Relaxed surfaces of Zr8O2N (P-3m1)

Miller indices refer to the conventional cell with roughly a = 6.8 Å, c = 5.1 Å. A slab's termination, or an adsorbate's site, needn't be the most stable one. Unless it was free, the lattice is the bulk crystal's, which may come from another functional.

A (0001) slab (3 N, 6 O and 24 Zr atoms), relaxed in r2SCAN:
33
Lattice="6.8062 0 0 -3.4031 5.8944 0 0 0 27.7191" pbc="T T F"
O 0 3.93 7.321
Zr 0 1.843 7.501
Zr -1.807 4.973 7.501
Zr 1.807 4.973 7.501
Zr 3.403 1.965 7.778
N 0 0 8.728
Zr 0 3.93 9.807
Zr 1.581 0.913 10.034
Zr 5.225 0.913 10.034
O 3.403 1.965 10.003
Zr 3.403 4.069 10.034
Zr 0 1.869 12.602
Zr 3.403 1.965 12.573
Zr -1.784 4.96 12.602
Zr 1.784 4.96 12.602
O 0 3.93 12.882
N 0 0 13.86
O 3.403 1.965 14.837
Zr 1.619 0.935 15.117
Zr 5.187 0.935 15.117
Zr 0 3.93 15.146
Zr 3.403 4.025 15.117
Zr 0 1.826 17.685
O 0 3.93 17.716
Zr -1.822 4.981 17.685
Zr 1.822 4.981 17.685
Zr 3.403 1.965 17.912
N 0 0 18.991
Zr 0 3.93 19.941
Zr 1.596 0.921 20.218
Zr 5.211 0.921 20.218
Zr 3.403 4.052 20.218
O 3.403 1.965 20.398

A (20-21) slab (5 N, 10 O and 40 Zr atoms), relaxed in r2SCAN:
55
Lattice="6.8062 0 0 3.4031 11.7608 0 0 0 27.4574" pbc="T T F"
O 3.403 11.121 7.755
Zr 6.806 4.502 8.336
Zr 5.101 10.222 8.542
Zr 8.511 10.222 8.542
Zr 3.403 4.385 8.584
N 6.806 8.73 8.634
Zr 6.806 1.157 8.914
Zr 3.403 1.111 8.954
Zr 5.336 7.096 9.023
Zr 8.277 7.096 9.023
O 3.403 6.341 9.329
O 6.806 3.194 9.857
Zr 1.841 3.023 10.85
Zr 4.966 3.023 10.85
Zr 6.806 9.01 10.928
Zr 3.403 9.063 11.037
N 3.403 1.434 11.144
Zr 5.174 11.677 11.32
Zr 8.438 11.677 11.32
Zr 3.403 5.717 11.456
Zr 6.806 5.918 11.535
O 3.403 11.063 12.265
O 6.806 7.896 12.691
Zr 3.403 1.611 13.348
Zr 6.806 1.591 13.446
N 3.403 5.852 13.729
Zr 4.998 7.405 13.654
Zr 8.614 7.405 13.654
Zr 1.808 4.299 13.803
Zr 4.998 4.299 13.803
Zr 6.806 10.114 14.011
Zr 3.403 10.094 14.11
O 6.806 3.809 14.766
O 3.403 0.642 15.193
Zr 6.806 5.786 15.923
Zr 3.403 5.987 16.002
Zr 1.632 0.027 16.138
Zr 5.174 0.027 16.138
N 3.403 10.271 16.313
Zr 3.403 2.642 16.42
Zr 6.806 2.695 16.53
Zr 4.966 8.682 16.607
Zr 8.647 8.682 16.607
O 6.806 8.511 17.601
O 3.403 5.364 18.128
Zr 1.471 4.609 18.434
Zr 5.336 4.609 18.434
Zr 6.806 10.548 18.544
Zr 3.403 10.593 18.503
N 6.806 2.975 18.823
Zr 1.705 1.482 18.915
Zr 5.101 1.482 18.915
Zr 3.403 7.319 18.873
Zr 6.806 7.203 19.121
O 3.403 0.584 19.702

A (10-10) slab (2 N, 4 O and 16 Zr atoms), relaxed in r2SCAN:
22
Lattice="5.0885 0 0 0 6.8062 0 0 0 24.824" pbc="T T F"
O 1.045 0 7.427
Zr 4.029 0 7.57
Zr 3.848 3.403 7.707
Zr 1.3 1.719 8.601
Zr 1.3 5.088 8.601
N 0.012 3.403 9.448
Zr 3.826 1.792 10.388
Zr 3.826 5.014 10.388
Zr 1.279 3.403 11.313
Zr 1.172 0 11.401
O 3.998 0 11.441
O 1.091 3.403 13.383
Zr 3.917 3.403 13.422
Zr 3.809 0 13.511
Zr 1.263 1.611 14.436
Zr 1.263 5.195 14.436
N 5.076 0 15.376
Zr 3.788 1.685 16.223
Zr 3.788 5.122 16.223
Zr 1.241 0 17.117
Zr 1.06 3.403 17.254
O 4.044 3.403 17.397

A (02-21) slab (10 N, 20 O and 80 Zr atoms), relaxed in r2SCAN:
110
Lattice="12.2432 0 0 3.7837 13.076 0 0 0 27.7516" pbc="T T F"
O 5.283 2.035 7.921
O 7.286 8.496 7.934
N 11.953 0.128 8.071
Zr 10.074 0.623 8.401
Zr 12.079 7.171 8.457
Zr 3.996 0.588 8.732
Zr 4.883 3.92 8.736
Zr 5.898 7.149 8.711
Zr 6.907 10.379 8.729
Zr 10.954 3.948 8.779
Zr 12.95 10.425 8.825
Zr 6.919 1.549 9.019
Zr 3.908 11.414 9.017
Zr 0.986 1.382 9.09
Zr 7.918 4.768 9.127
Zr 8.937 7.973 9.076
Zr 9.898 11.366 9.13
Zr 1.879 5.008 9.179
Zr 2.72 7.803 9.17
O 12.863 3.405 9.383
O 14.875 9.833 9.495
N 6.023 5.348 10.052
N 7.981 11.854 10.057
O 11.152 7.401 10.254
O 9.547 0.788 10.366
Zr 6.041 12.362 11.036
Zr 9.328 2.736 11.092
Zr 10.126 5.74 11.085
Zr 4.152 5.909 11.097
Zr 5.227 9.124 11.1
Zr 11.209 9.353 11.063
Zr 12.13 12.326 11.107
Zr 3.362 2.562 11.164
Zr 13.089 6.832 11.438
Zr 5.295 0.124 11.482
Zr 11.464 0.243 11.503
Zr 6.28 3.615 11.473
Zr 7.149 6.678 11.484
Zr 8.184 10.136 11.485
Zr 12.307 3.567 11.566
Zr 14.21 10.028 11.612
O 5.281 2.013 12.416
O 7.082 8.585 12.355
N 10.345 4.077 12.591
N 12.266 10.639 12.595
O 4.835 12.765 12.696
O 3.445 6.091 13.059
Zr 10.326 11.225 13.529
Zr 7.316 1.43 13.573
Zr 8.412 4.607 13.557
Zr 9.294 7.926 13.633
Zr 1.276 1.506 13.693
Zr 2.183 4.588 13.742
Zr 3.168 8.026 13.764
Zr 4.042 11.155 13.755
Zr 10.539 2.34 13.996
Zr 11.414 5.468 13.987
Zr 12.398 8.906 14.01
Zr 5.287 5.568 14.119
Zr 13.306 11.988 14.058
Zr 4.255 2.27 14.223
Zr 6.169 8.888 14.195
Zr 7.265 12.064 14.179
O 11.136 7.404 14.692
O 9.746 0.729 15.055
N 2.315 2.855 15.156
N 4.236 9.417 15.16
O 9.3 11.481 15.335
O 7.499 4.91 15.397
Zr 12.614 3.466 16.139
Zr 11.576 0.176 16.249
Zr 14.517 9.928 16.186
Zr 5.503 0.294 16.269
Zr 6.397 3.359 16.267
Zr 13.736 6.663 16.313
Zr 7.433 6.816 16.268
Zr 8.301 9.88 16.279
Zr 2.451 1.169 16.645
Zr 11.219 10.932 16.587
Zr 8.541 1.133 16.716
Zr 3.372 4.141 16.689
Zr 9.354 4.37 16.651
Zr 10.429 7.586 16.655
Zr 4.455 7.754 16.666
Zr 5.253 10.758 16.66
O 5.034 12.706 17.385
O 3.429 6.093 17.498
N 6.6 1.641 17.695
N 8.558 8.146 17.699
O 11.95 3.661 18.257
O 13.961 10.09 18.369
Zr 4.684 2.129 18.622
Zr 11.862 5.692 18.581
Zr 12.703 8.486 18.572
Zr 6.663 8.727 18.625
Zr 10.673 2.081 18.735
Zr 5.644 5.521 18.676
Zr 7.662 11.946 18.733
Zr 13.595 12.112 18.662
Zr 1.631 3.069 18.927
Zr 7.674 3.115 19.022
Zr 8.683 6.345 19.041
Zr 3.627 9.546 18.973
Zr 9.698 9.575 19.016
Zr 10.585 12.906 19.02
Zr 2.502 6.324 19.295
Zr 4.507 12.872 19.35
N 11.088 0.29 19.681
O 7.295 4.998 19.817
O 9.298 11.46 19.831

A (02-21) slab (5 N, 10 O and 40 Zr atoms), relaxed in r2SCAN with the first 18 atoms held:
55
Lattice="6.8062 0 0 -3.4031 11.7608 0 0 0 27.4736" pbc="T T F"
Zr 1.602 5.04 11.488
Zr 5.204 5.04 11.488
Zr 3.403 10.823 11.498
Zr 0 10.833 11.637
O 3.403 4.406 12.323
N 0 8.807 12.601
O 0 1.446 12.879
Zr 0 6.78 13.564
Zr 1.801 0.813 13.714
Zr 5.005 0.813 13.714
Zr 3.403 6.79 13.703
Zr 0 3.466 14.048
Zr -1.602 9.443 14.038
Zr 1.602 9.443 14.038
Zr 3.403 3.476 14.187
O 3.403 8.81 14.873
N 3.403 1.449 15.151
O 0 5.849 15.429
O 3.403 4.584 7.902
N 3.403 11.417 8.035
Zr 3.403 9.483 8.405
Zr 1.698 3.685 8.722
Zr 5.108 3.685 8.722
Zr 0 9.434 8.864
Zr 3.403 6.266 9.042
Zr 1.558 0.537 9.077
Zr 5.248 0.537 9.077
Zr 0 6.336 9.144
O 0 11.43 9.409
N 0 4.348 10.044
O 3.403 8.891 10.38
Zr 0 2.368 11.02
Zr 3.403 2.514 11.122
Zr -1.574 8.172 11.133
Zr 1.574 8.172 11.133
Zr 0 11.15 16.122
Zr 3.403 11.15 16.24
Zr 1.801 5.204 16.265
Zr 5.005 5.204 16.265
Zr 1.858 2.048 16.66
Zr 4.949 2.048 16.66
Zr 0 7.766 16.667
Zr 3.403 7.859 16.729
O 0 1.54 17.471
N 3.403 5.872 17.707
O 0 10.413 18.196
Zr 3.403 3.894 18.616
Zr -1.928 9.764 18.593
Zr 1.928 9.764 18.593
Zr 0 3.867 18.671
Zr 3.403 0.658 18.951
Zr -1.7 6.512 19.05
Zr 1.7 6.512 19.05
Zr 0 0.569 19.239
O 0 5.604 19.823

A (03-31) slab (6 N, 12 O and 48 Zr atoms), relaxed in r2SCAN with the first 23 atoms held:
66
Lattice="6.8062 0 0 -3.4031 16.364 0 0 0 26.8198" pbc="T T F"
N 0 9.494 11.577
O 3.403 5.104 11.988
Zr 3.403 16.061 12.007
Zr -1.602 13.388 12.089
Zr 1.602 13.388 12.089
Zr 0 16.093 12.142
Zr 0 7.642 12.845
Zr -1.602 10.346 12.898
Zr 1.602 10.346 12.898
O 0 2.267 12.999
Zr 3.403 7.674 12.98
N 0 14.241 13.41
Zr 0 4.444 13.839
O 3.403 9.851 13.821
Zr 1.801 1.771 13.922
Zr 5.005 1.771 13.922
Zr 3.403 4.476 13.975
Zr 0 12.389 14.678
Zr -1.602 15.093 14.731
Zr 1.602 15.093 14.731
O 0 7.013 14.832
Zr 3.403 12.421 14.813
N 3.403 2.624 15.243
O 3.403 4.757 7.593
Zr 1.713 3.963 8.53
Zr 5.093 3.963 8.53
Zr 3.403 6.614 8.485
N 3.403 16.121 8.531
Zr 0 6.597 8.603
O 3.403 9.057 9.243
Zr 3.403 14.252 9.179
Zr 1.565 0.819 9.368
Zr 5.241 0.819 9.368
Zr 0 14.292 9.632
N 0 4.773 9.753
O 0 16.349 9.812
Zr 3.403 11.05 10.074
Zr 0 11.274 10.341
Zr -1.674 8.574 10.367
Zr 1.674 8.574 10.367
Zr 0 2.913 11.005
Zr 3.403 3.098 11.05
Zr 1.577 5.618 11.129
Zr 5.23 5.618 11.129
O 3.403 14.055 11.223
O 3.403 14.552 15.637
Zr 1.812 6.503 15.718
Zr 4.994 6.503 15.718
Zr 0 9.075 15.783
Zr 3.403 9.201 15.807
Zr 3.403 0.824 16.46
Zr 1.71 3.505 16.471
Zr 5.096 3.505 16.471
Zr 0 0.909 16.653
O 0 11.965 16.856
N 3.403 7.359 17.073
Zr 0 14.049 17.261
Zr -1.922 11.366 17.356
Zr 1.922 11.366 17.356
O 0 2.91 17.511
Zr 3.403 13.995 17.579
Zr 3.403 5.545 18.229
Zr 1.706 8.194 18.312
Zr 5.101 8.194 18.312
Zr 0 5.577 18.37
O 0 7.428 19.247

A (31-40) slab (7 N, 14 O and 56 Zr atoms), relaxed in r2SCAN with the first 33 atoms held:
77
Lattice="5.0885 0 0 0 24.5402 0 0 0 28.3999" pbc="T T F"
Zr 1.192 22.653 12.02
O 3.947 22.653 12.02
Zr 1.271 10.272 12.052
Zr 3.818 3.221 12.213
Zr 3.818 15.546 12.404
N 0 8.495 12.565
Zr 1.271 1.443 12.726
Zr 1.271 13.769 12.917
Zr 3.818 6.718 13.078
O 1.142 18.877 13.11
Zr 3.896 18.877 13.11
Zr 1.192 4.719 13.655
O 3.947 4.719 13.655
Zr 1.271 16.879 13.687
Zr 3.818 9.828 13.848
Zr 3.818 22.153 14.039
N 0 15.102 14.2
Zr 1.271 8.05 14.361
Zr 1.271 20.376 14.552
O 1.142 0.944 14.745
Zr 3.896 0.944 14.745
Zr 3.818 13.325 14.713
Zr 1.192 11.326 15.29
O 3.947 11.326 15.29
Zr 1.271 23.486 15.322
Zr 3.818 16.435 15.482
Zr 3.818 4.22 15.674
N 0 21.709 15.835
Zr 1.271 14.657 15.996
Zr 1.271 2.443 16.187
Zr 3.818 19.932 16.348
O 1.142 7.551 16.38
Zr 3.896 7.551 16.38
Zr 3.845 20.398 7.653
Zr 1.266 18.445 8.207
Zr 4.005 23.451 8.248
O 1.038 23.608 8.153
Zr 1.297 21.657 8.903
Zr 3.85 2.399 9.231
N 0.009 19.817 9.31
Zr 1.284 0.46 9.67
O 1.034 5.675 9.767
Zr 4.02 5.589 9.875
Zr 3.82 18.029 9.945
O 4.096 15.989 10.366
Zr 1.113 16.182 10.395
Zr 1.296 3.723 10.497
Zr 3.822 21.136 10.64
N 0.005 1.889 10.906
Zr 3.829 8.923 10.858
Zr 1.281 19.356 11.126
Zr 1.282 7.045 11.324
Zr 3.819 0.099 11.394
O 0.994 12.27 11.429
Zr 3.991 12.188 11.607
Zr 1.098 18.015 16.793
Zr 1.269 5.565 17.006
O 4.095 17.934 16.971
Zr 3.806 23.159 17.076
Zr 3.808 10.848 17.274
N 5.084 3.774 17.494
Zr 1.26 21.28 17.542
Zr 1.267 9.067 17.76
Zr 3.793 1.94 17.903
Zr 3.975 14.021 18.005
O 0.992 14.214 18.034
Zr 1.068 0.074 18.525
Zr 1.269 12.174 18.455
O 4.054 24.528 18.632
Zr 3.805 5.203 18.73
N 5.079 10.386 19.09
Zr 1.239 3.264 19.169
Zr 3.792 8.547 19.497
O 4.051 6.595 20.246
Zr 1.084 6.752 20.152
Zr 3.823 11.759 20.193
Zr 1.243 9.805 20.746

A (21-31) slab (6 N, 12 O and 48 Zr atoms), relaxed in r2SCAN:
66
Lattice="8.4981 0 0 3.3682 11.7708 0 0 0 26.9688" pbc="T T F"
Zr 4.917 3.997 7.807
Zr 6.939 10.05 7.904
O 9.93 7.488 8.322
Zr 3.378 1.372 8.367
N 2.909 3.57 8.416
Zr 5.214 7.078 8.394
O 8.264 11.671 8.441
Zr 4.185 11.62 8.515
Zr 2.363 5.695 8.771
Zr 0.966 2.843 9.251
Zr 2.664 8.807 9.338
Zr 6.276 1.655 9.418
Zr 8.148 7.623 9.415
Zr 6.569 4.81 10.231
O 7.684 3.042 10.305
N 6.141 7.021 10.347
Zr 8.492 10.655 10.341
O 4.254 10.781 10.367
Zr 3.692 3.461 10.598
Zr 5.674 9.23 10.554
Zr 2.264 0.675 11.235
Zr 4.085 6.569 11.218
Zr 9.737 5.312 11.708
Zr 11.212 11.066 11.757
O 3.612 2.213 12.234
Zr 9.688 8.424 12.195
Zr 7.973 2.416 12.309
Zr 6.95 6.958 12.401
N 9.163 10.576 12.515
Zr 5.21 0.949 12.661
O 2.63 6.958 12.705
Zr 5.434 4.302 13.33
Zr 7.156 10.049 13.275
Zr 4.029 8.621 13.638
Zr 2.306 2.873 13.694
Zr 0.884 0.203 14.307
O 6.832 5.965 14.264
N 8.798 2.347 14.454
Zr 2.513 5.965 14.568
Zr 9.987 10.507 14.66
O 5.85 10.71 14.735
Zr 8.273 4.498 14.774
Zr 6.749 1.857 15.212
Zr 8.223 7.611 15.261
Zr 3.83 0.477 15.734
Zr 5.377 6.354 15.751
Zr 3.788 3.693 16.415
Zr 5.77 9.461 16.371
O 5.208 2.142 16.602
Zr 0.97 2.268 16.628
N 3.321 5.902 16.621
Zr 2.893 8.112 16.738
O 10.276 9.881 16.664
Zr 6.798 4.116 17.631
Zr 9.812 5.3 17.554
Zr 11.685 11.268 17.55
Zr 8.496 10.08 17.718
Zr 7.099 7.227 18.198
O 1.198 1.252 18.528
Zr 5.277 1.303 18.454
O 8.03 5.435 18.647
Zr 4.248 5.845 18.574
N 6.554 9.353 18.553
Zr 6.084 11.551 18.602
Zr 2.523 2.873 19.065
Zr 4.545 8.925 19.162

A (11-20) slab (3 N, 6 O and 24 Zr atoms), relaxed in r2SCAN:
33
Lattice="5.0885 0 0 0 11.7887 0 0 0 25.01" pbc="T T F"
Zr 1.268 4.885 7.682
Zr 3.82 6.904 7.682
O 4.102 1.935 9.048
O 0.987 9.854 9.048
Zr 1.141 2.144 9.13
N 0 5.894 9.122
Zr 3.948 9.645 9.13
Zr 3.826 4.013 9.218
Zr 1.263 7.776 9.218
Zr 1.288 4.972 10.748
Zr 3.8 6.816 10.748
Zr 3.85 1.008 10.897
Zr 1.238 10.781 10.897
N 0 0 12.505
Zr 1.308 1.819 12.505
O 1.045 3.903 12.505
Zr 3.962 3.886 12.505
Zr 1.126 7.902 12.505
O 4.043 7.886 12.505
Zr 3.78 9.97 12.505
Zr 3.85 1.008 14.113
Zr 1.238 10.781 14.113
Zr 1.288 4.972 14.262
Zr 3.8 6.816 14.262
Zr 3.826 4.013 15.792
Zr 1.263 7.776 15.792
Zr 1.141 2.144 15.88
N 0 5.894 15.888
Zr 3.948 9.645 15.88
O 4.102 1.935 15.962
O 0.987 9.854 15.962
Zr 1.268 4.885 17.328
Zr 3.82 6.904 17.328

A (21-30) slab (5 N, 10 O and 40 Zr atoms), relaxed in r2SCAN with the first 23 atoms held:
55
Lattice="5.0885 0 0 0 18.0076 0 0 0 27.407" pbc="T T F"
N 0 1.286 11.476
Zr 3.818 17.477 11.825
Zr 3.818 8.323 11.956
Zr 1.192 15.435 12.218
O 3.947 15.435 12.218
Zr 1.271 6.507 12.305
Zr 3.818 2.497 12.874
O 1.142 11.576 12.961
Zr 3.896 11.576 12.961
Zr 1.271 0.681 13.223
Zr 1.271 9.534 13.354
N 0 7.718 13.704
Zr 3.818 5.901 14.053
Zr 3.818 14.754 14.184
Zr 1.192 3.859 14.446
O 3.947 3.859 14.446
Zr 1.271 12.938 14.533
Zr 3.818 8.928 15.102
O 1.142 0 15.189
Zr 3.896 0 15.189
Zr 1.271 7.112 15.451
Zr 1.271 15.965 15.582
N 0 14.149 15.931
Zr 3.844 13.596 7.668
Zr 1.266 11.595 8.04
Zr 4.008 16.587 8.543
O 1.035 16.747 8.464
Zr 1.295 14.734 9.024
N 0.009 12.862 9.261
Zr 3.822 11.022 9.731
Zr 3.837 1.927 9.843
O 4.099 8.95 9.966
Zr 1.118 9.147 10.015
Zr 1.28 17.991 10.107
O 0.998 5.181 10.682
Zr 3.821 14.055 10.704
Zr 3.986 5.077 10.828
Zr 1.281 12.236 11.029
Zr 1.277 3.168 11.219
Zr 3.812 12.267 16.188
Zr 3.807 3.199 16.378
Zr 1.102 10.358 16.579
Zr 1.268 1.38 16.703
O 4.09 10.254 16.725
Zr 3.809 15.452 17.3
Zr 3.971 6.288 17.392
O 0.989 6.485 17.441
Zr 1.251 13.508 17.564
Zr 1.267 4.413 17.676
N 5.079 2.573 18.146
Zr 3.794 0.702 18.383
O 4.053 16.696 18.943
Zr 1.081 16.855 18.864
Zr 3.823 3.84 19.367
Zr 1.245 1.839 19.739

A (10-13) slab (7 N, 14 O and 56 Zr atoms), relaxed in r2SCAN with the first 33 atoms held:
77
Lattice="6.8062 0 0 3.4031 18.4007 0 0 0 27.4788" pbc="T T F"
O 6.806 10.683 11.417
Zr 1.602 1.574 11.527
Zr 5.204 1.574 11.527
Zr 1.801 9.719 11.829
Zr 5.005 9.719 11.829
O 3.403 0.61 11.939
Zr 6.806 16.977 12.39
Zr 3.403 17.109 12.434
N 6.806 2.814 12.493
Zr 6.806 6.92 12.552
Zr 3.403 7.053 12.596
O 3.403 5.018 13.047
Zr 5.204 14.31 13.157
Zr 8.408 14.31 13.157
Zr 1.602 4.055 13.459
Zr 5.204 4.055 13.459
O 3.403 13.347 13.569
Zr 3.403 11.312 14.02
Zr 6.806 11.444 14.064
N 6.806 15.551 14.123
Zr 3.403 1.256 14.182
Zr 6.806 1.388 14.226
O 3.403 17.754 14.677
Zr 1.801 8.646 14.787
Zr 5.005 8.646 14.787
Zr 5.204 16.791 15.089
Zr 8.408 16.791 15.089
O 6.806 7.682 15.199
Zr 6.806 5.648 15.65
Zr 3.403 5.78 15.694
N 3.403 9.886 15.753
Zr 3.403 13.992 15.812
Zr 6.806 14.124 15.856
Zr 6.806 15.588 7.582
Zr 3.403 15.628 7.847
Zr 5.163 13.058 8.266
Zr 8.449 13.058 8.266
O 3.403 11.915 8.521
Zr 3.403 9.941 9.182
N 6.806 14.175 9.249
Zr 6.806 10.055 9.331
Zr 6.806 0.042 9.394
Zr 6.806 18.088 9.501
Zr 1.788 7.261 9.947
Zr 5.018 7.261 9.947
O 3.403 16.455 9.964
O 6.806 6.19 10.093
Zr 5.262 15.489 10.233
Zr 8.35 15.489 10.233
Zr 6.806 4.222 10.77
N 3.403 8.476 10.847
Zr 3.403 12.614 10.837
Zr 3.403 4.377 10.924
Zr 6.806 12.75 10.919
Zr 1.62 3.042 16.407
Zr 5.186 3.042 16.407
O 6.806 12.09 16.35
Zr 5.015 11.085 16.655
Zr 8.598 11.085 16.655
O 3.403 2 16.763
Zr 6.806 18.364 17.203
Zr 6.806 8.285 17.305
Zr 6.806 0.049 17.351
N 6.806 4.235 17.402
Zr 3.403 8.432 17.449
O 3.403 14.646 17.893
Zr 5.096 15.811 18.009
Zr 8.516 15.811 18.009
O 3.403 6.497 18.225
Zr 1.586 5.488 18.309
Zr 5.22 5.488 18.309
Zr 3.403 2.517 18.927
Zr 6.806 2.769 19.042
N 6.806 16.933 19.05
O 6.806 0.751 19.666
Zr 5.3 18.336 19.802
Zr 8.313 18.336 19.802

A (11-22) slab (6 N, 12 O and 48 Zr atoms), relaxed in r2SCAN:
66
Lattice="8.4981 0 0 0 11.7887 0 0 0 27.3541" pbc="T T F"
Zr 0.292 7.854 7.611
O 5.077 2.004 7.814
Zr 4.757 4.025 7.84
O 2.033 7.916 8.538
Zr 7.612 5.067 8.595
Zr 7.988 10.665 8.588
Zr 3.508 0.93 8.675
N 5.631 5.883 8.683
Zr 3.574 6.642 9.079
Zr 6.36 1.953 9.485
Zr 6.461 7.78 9.578
Zr 2.229 9.748 9.607
Zr 2.356 3.871 9.816
O 6.738 9.835 9.932
N 2.994 11.701 10.541
Zr 0.95 0.81 10.555
Zr 0.849 6.895 10.621
Zr 5.103 10.888 10.615
Zr 5.329 4.749 10.655
Zr 3.836 1.769 11.589
Zr 8.169 4.031 11.561
O 3.807 3.852 11.737
Zr 8.059 9.796 11.691
O 8.233 1.959 11.838
Zr 3.803 7.931 11.813
Zr 2.511 10.871 12.546
N 0.315 5.901 12.608
Zr 6.78 6.802 12.603
Zr 2.4 5.09 12.675
Zr 6.649 0.99 12.77
Zr 1.202 2.013 13.57
O 1.02 9.827 13.591
Zr 1.025 7.728 13.687
Zr 5.39 9.955 13.667
Zr 5.213 3.882 13.784
O 5.395 7.856 13.764
Zr 8.264 4.905 14.584
Zr 4.015 0.805 14.679
N 6.101 11.782 14.746
Zr 3.904 6.813 14.808
Zr 8.134 10.881 14.751
O 6.68 3.936 15.516
Zr 2.612 9.752 15.541
O 2.609 2.042 15.617
Zr 6.854 7.887 15.663
Zr 6.744 1.863 15.793
Zr 2.58 4.126 15.765
Zr 1.086 1.145 16.699
Zr 1.312 6.795 16.739
Zr 5.567 10.788 16.733
Zr 5.465 5.085 16.799
N 3.421 5.982 16.814
O 8.175 7.849 17.422
Zr 4.06 2.023 17.539
Zr 4.186 7.935 17.747
Zr 8.452 9.903 17.776
Zr 0.055 3.941 17.869
Zr 2.841 11.041 18.275
N 0.784 0.011 18.671
Zr 2.908 4.964 18.679
Zr 7.302 0.827 18.759
Zr 6.926 7.018 18.766
O 4.382 9.767 18.816
Zr 1.659 1.869 19.514
O 1.338 3.89 19.54
Zr 6.123 9.829 19.743
